Relaxed surfaces of TlTaNb12O33 (Pmmm)

Miller indices refer to the conventional cell with roughly a = 3.8 Å, b = 21.6 Å, c = 8.7 Å. A slab's termination, or an adsorbate's site, needn't be the most stable one. Unless it was free, the lattice is the bulk crystal's, which may come from another functional.

A (100) slab (36 Nb, 99 O, 3 Ta and 3 Tl atoms), relaxed in r2SCAN with the first 47 atoms held:
141
Lattice="8.7368 0 0 0 21.5564 0 0 0 24.4389" pbc="T T F"
Ta 0 0 11.266
O 1.441 1.394 11.266
O 7.295 1.394 11.266
O 4.368 1.809 11.266
Nb 2.677 2.74 11.266
Nb 6.06 2.74 11.266
O 1.403 4.28 11.266
O 7.334 4.28 11.266
O 4.368 4.413 11.266
Nb 0 5.489 11.266
O 1.394 7.211 11.266
O 7.343 7.211 11.266
Tl 4.368 10.778 11.266
O 1.394 14.345 11.266
O 7.343 14.345 11.266
Nb 0 16.068 11.266
O 4.368 17.143 11.266
O 1.403 17.276 11.266
O 7.334 17.276 11.266
Nb 2.677 18.816 11.266
Nb 6.06 18.816 11.266
O 4.368 19.747 11.266
O 1.441 20.163 11.266
O 7.295 20.163 11.266
O 0 0 13.173
O 2.953 3.2 13.173
O 5.784 3.2 13.173
Nb 4.368 5.063 13.173
O 0 5.966 13.173
O 2.983 6.181 13.173
O 5.754 6.181 13.173
Nb 1.688 7.835 13.173
Nb 7.049 7.835 13.173
O 0 8.74 13.173
O 2.84 9.117 13.173
O 5.897 9.117 13.173
O 2.84 12.44 13.173
O 5.897 12.44 13.173
O 0 12.817 13.173
Nb 1.688 13.722 13.173
Nb 7.049 13.722 13.173
O 2.983 15.375 13.173
O 5.754 15.375 13.173
O 0 15.59 13.173
Nb 4.368 16.493 13.173
O 2.953 18.357 13.173
O 5.784 18.357 13.173
O 4.368 2.13 6.677
O 4.368 19.427 6.677
O 1.5 4.19 6.873
O 7.237 4.19 6.873
O 1.5 17.367 6.873
O 7.237 17.367 6.873
O 1.44 1.387 7.196
O 7.296 1.387 7.196
O 1.44 20.169 7.196
O 7.296 20.169 7.196
Nb 2.665 2.859 7.39
Nb 6.072 2.859 7.39
Nb 0 5.686 7.432
O 1.341 6.957 7.433
O 7.395 6.957 7.433
O 1.341 14.599 7.433
O 7.395 14.599 7.433
Nb 0 15.87 7.432
Nb 2.665 18.698 7.39
Nb 6.072 18.698 7.39
Ta 0 0 7.468
O 4.368 4.384 7.527
O 4.368 17.172 7.527
Tl 4.368 10.778 7.836
O 0 0 9.226
O 2.868 3.095 9.241
O 5.869 3.095 9.241
O 0 8.536 9.225
O 2.829 9.06 9.231
O 5.908 9.06 9.231
O 2.829 12.496 9.231
O 5.908 12.496 9.231
O 0 13.02 9.225
O 2.868 18.462 9.241
O 5.869 18.462 9.241
Nb 4.368 5.01 9.3
O 0 5.64 9.266
O 2.957 6.123 9.347
O 5.78 6.123 9.347
Nb 1.73 7.724 9.327
Nb 7.007 7.724 9.327
Nb 1.73 13.832 9.327
Nb 7.007 13.832 9.327
O 2.957 15.434 9.347
O 5.78 15.434 9.347
O 0 15.916 9.266
Nb 4.368 16.546 9.3
O 4.368 1.87 15.05
O 1.45 4.252 14.986
O 7.287 4.252 14.986
O 1.45 17.304 14.986
O 7.287 17.304 14.986
O 4.368 19.687 15.05
O 4.368 4.694 15.124
Nb 0 5.358 15.115
O 1.415 7.217 15.092
O 7.321 7.217 15.092
O 1.415 14.34 15.092
O 7.321 14.34 15.092
Nb 0 16.198 15.115
O 4.368 16.863 15.124
O 1.449 1.387 15.248
O 7.287 1.387 15.248
Nb 2.659 2.718 15.22
Nb 6.078 2.718 15.22
Nb 2.659 18.838 15.22
Nb 6.078 18.838 15.22
O 1.449 20.169 15.248
O 7.287 20.169 15.248
Ta 0 0 15.488
Tl 4.368 10.778 15.868
O 0 5.801 16.88
O 0 15.755 16.88
O 3.055 3.333 16.965
O 5.682 3.333 16.965
Nb 4.368 4.832 16.993
Nb 1.674 7.467 16.994
Nb 7.062 7.467 16.994
O 2.666 8.874 17.04
O 6.071 8.874 17.04
O 2.666 12.682 17.04
O 6.071 12.682 17.04
Nb 1.674 14.09 16.994
Nb 7.062 14.09 16.994
Nb 4.368 16.724 16.993
O 3.055 18.223 16.965
O 5.682 18.223 16.965
O 0 0 17.207
O 2.96 6.046 17.473
O 5.777 6.046 17.473
O 2.96 15.51 17.473
O 5.777 15.51 17.473
O 0 8.146 17.722
O 0 13.411 17.722

A (031) slab (24 Nb, 66 O, 2 Ta and 2 Tl atoms), relaxed in r2SCAN with the first 38 atoms held:
94
Lattice="3.8156 0 0 0 33.9361 0 0 0 27.5647" pbc="T T F"
O 0 7.516 11.641
O 1.908 9.38 11.603
Nb 1.908 26.721 11.578
O 0 3.441 11.913
O 1.908 24.23 11.949
O 0 26.097 11.873
O 1.908 5.323 12.127
Nb 1.908 7.103 12.143
O 1.908 1.393 12.208
O 1.908 20.193 12.211
Nb 0 23.927 12.318
O 0 18.216 12.385
O 0 22.076 12.36
Nb 1.908 3.272 12.581
Nb 0 20.113 12.741
O 0 13.921 13
O 1.908 30.786 13.262
O 0 9.891 13.422
O 1.908 26.671 13.678
O 1.908 7.462 13.887
O 0 24.243 14.142
O 1.908 3.347 14.303
O 0 20.213 14.565
Nb 0 14.02 14.824
Nb 1.908 30.862 14.984
Nb 0 10.206 15.247
O 0 12.057 15.204
O 0 15.917 15.18
O 1.908 13.941 15.354
Nb 1.908 27.03 15.422
O 1.908 28.811 15.438
O 1.908 32.74 15.357
O 1.908 9.903 15.615
O 0 8.036 15.692
O 0 30.693 15.652
O 0 26.618 15.924
Nb 1.908 7.413 15.987
O 1.908 24.753 15.962
O 0 7.308 7.456
O 0 2.926 7.689
O 1.908 24.085 7.699
O 1.908 19.815 7.941
Nb 0 7.098 9.134
Nb 0 3.303 9.342
O 0 5.183 9.391
Nb 1.908 24.11 9.39
O 0 9.256 9.625
Nb 1.908 20.225 9.59
O 1.908 21.999 9.707
O 1.908 7.209 9.827
O 1.908 25.999 9.823
O 0 1.063 9.945
O 1.908 2.88 9.892
O 0 23.904 10.106
O 1.908 17.809 10.17
O 0 19.672 10.249
Nb 1.908 0.705 10.483
O 1.908 32.905 10.605
O 1.908 13.78 10.709
Nb 0 17.56 10.665
O 0 15.742 10.752
O 0 11.807 11.108
Ta 0 13.631 11.131
Tl 0 30.643 11.214
Nb 0 9.752 11.321
O 1.908 28.439 11.317
O 1.908 5.694 16.247
Nb 0 24.381 16.244
Tl 0 3.49 16.351
Ta 0 20.502 16.434
O 0 22.327 16.457
O 0 18.392 16.813
Nb 0 16.573 16.9
O 1.908 20.353 16.855
O 1.908 1.229 16.96
Nb 1.908 33.428 17.081
O 0 14.461 17.316
O 1.908 16.324 17.395
O 0 10.23 17.459
O 0 33.07 17.62
O 1.908 8.135 17.742
O 1.908 26.924 17.738
O 1.908 31.253 17.673
O 1.908 12.135 17.857
O 0 24.877 17.939
Nb 1.908 13.909 17.975
Nb 1.908 10.023 18.174
O 0 28.95 18.174
Nb 0 30.831 18.223
Nb 0 27.036 18.431
O 1.908 14.318 19.624
O 1.908 10.048 19.866
O 0 31.207 19.875
O 0 26.825 20.109
